Relaxed crystal structures

Mo2SbAs3Te4 (P3m1), relaxed in HSE06+D3:
{"group": "P3m1", "cell": {"a": 7.173, "c": 10.478}, "sites": [["Mo", "1b", "1/3", "2/3", 0], ["Mo", "3d", 0.8337, 0.1663, -0.0045], ["Te", "1a", 0, 0, 0.162], ["Te", "3d", 0.5017, 0.4983, 0.1629], ["Te", "1a", 0, 0, 0.8305], ["Te", "3d", 0.4981, 0.5019, 0.8322], ["Sb", "1b", "1/3", "2/3", 0.4228], ["As", "3d", 0.8387, 0.1613, 0.4353], ["Sb", "1c", "2/3", "1/3", 0.5773], ["As", "3d", 0.1619, 0.8381, 0.566]]}

SbAsSe3 (P21/c), relaxed in HSE06+D3:
{"group": "P2_1/n", "cell": {"a": 12.446, "b": 9.711, "c": 4.135, "beta": 89.05}, "sites": [["Sb", "4e", 0.2499, 0.1754, 0.9169], ["As", "4e", 0.4805, 0.3219, 0.373], ["Se", "4e", 0.3974, 0.1067, 0.4881], ["Se", "4e", 0.3441, 0.4106, 0.0154], ["Se", "4e", 0.1117, 0.3, 0.5326]]}

WSbAsSe2 (Pca21), relaxed in HSE06+D3:
{"group": "Pca2_1", "cell": {"a": 6.335, "b": 12.042, "c": 5.708}, "sites": [["W", "4a", 0.1233, 0, 0], ["Se", "4a", 0.1273, 0.1388, 0.3304], ["Se", "4a", 0.1269, 0.8613, 0.3313], ["Sb", "4a", -0.0064, 0.6077, 0.1071], ["As", "4a", 0.0852, 0.6066, 0.6493]]}

W2SbAs3S4 (Pc), relaxed in HSE06+D3:
{"group": "Pc", "cell": {"a": 5.535, "b": 11.57, "c": 6.123, "beta": 90.1}, "sites": [["W", "2a", 0, 0.0002, 0.1233], ["W", "2a", 0.4999, -0.0001, 0.3756], ["S", "2a", 0.3311, 0.135, 0.1262], ["S", "2a", 0.3314, 0.8653, 0.1256], ["S", "2a", 0.8301, 0.1346, 0.3729], ["S", "2a", 0.831, 0.8651, 0.3727], ["Sb", "2a", 0.1088, 0.6122, 0.9799], ["As", "2a", 0.5985, 0.6052, 0.4854], ["As", "2a", 0.6431, 0.599, 0.0839], ["As", "2a", 0.1576, 0.6114, 0.4176]]}

W4Sb3As3Se8 (P3), no spin, relaxed in HSE06+D3:
{"group": "P3", "cell": {"a": 6.494, "c": 11.401}, "sites": [["W", "1b", "1/3", "2/3", 0], ["W", "3d", 0.834, 0.1662, -0.0001], ["Se", "1a", 0, 0, 0.1473], ["Se", "3d", 0.5017, 0.5013, 0.1458], ["Se", "1a", 0, 0, 0.8527], ["Se", "3d", 0.4986, 0.4983, 0.8542], ["Sb", "3d", 0.3325, 0.0001, 0.5568], ["As", "3d", 0.6673, -0.0001, 0.4254]]}

TlW2SbSe6 (Pc), relaxed in HSE06+D3:
{"group": "Pc", "cell": {"a": 5.754, "b": 12.382, "c": 6.426, "beta": 89.7}, "sites": [["W", "2a", 0, -0.0004, 0.125], ["W", "2a", 0.5007, 0.0001, 0.3768], ["Se", "2a", 0.3296, 0.1334, 0.1271], ["Se", "2a", 0.3318, 0.8661, 0.1276], ["Se", "2a", 0.8325, 0.134, 0.3744], ["Se", "2a", 0.8324, 0.8657, 0.3756], ["Sb", "2a", 0.0453, 0.6125, 0.0756], ["Tl", "2a", 0.6212, 0.6365, 0.605], ["Se", "2a", 0.6143, 0.6101, 0.0986], ["Se", "2a", 0.1303, 0.5891, 0.4728]]}

Sb2Se3 (Pnma), relaxed in HSE06+D3:
{"group": "Pnma", "cell": {"a": 10.6, "b": 3.952, "c": 12.952}, "sites": [["Sb", "4c", 0.031, 0.25, 0.1357], ["Sb", "4c", 0.1656, 0.25, 0.546], ["Se", "4c", 0.1483, 0.25, 0.9569], ["Se", "4c", 0.3142, 0.25, 0.7138], ["Se", "4c", 0.4721, 0.25, 0.1299]]}

Sb2Se3 (Pnma), relaxed in HSE06+D3:
{"group": "Pnma", "cell": {"a": 11.488, "b": 3.928, "c": 11.37}, "sites": [["Sb", "4c", 0.0238, 0.25, 0.1719], ["Sb", "4c", 0.3488, 0.25, 0.9609], ["Se", "4c", 0.0556, 0.25, 0.6297], ["Se", "4c", 0.2159, 0.25, 0.303], ["Se", "4c", 0.3714, 0.25, 0.5548]]}
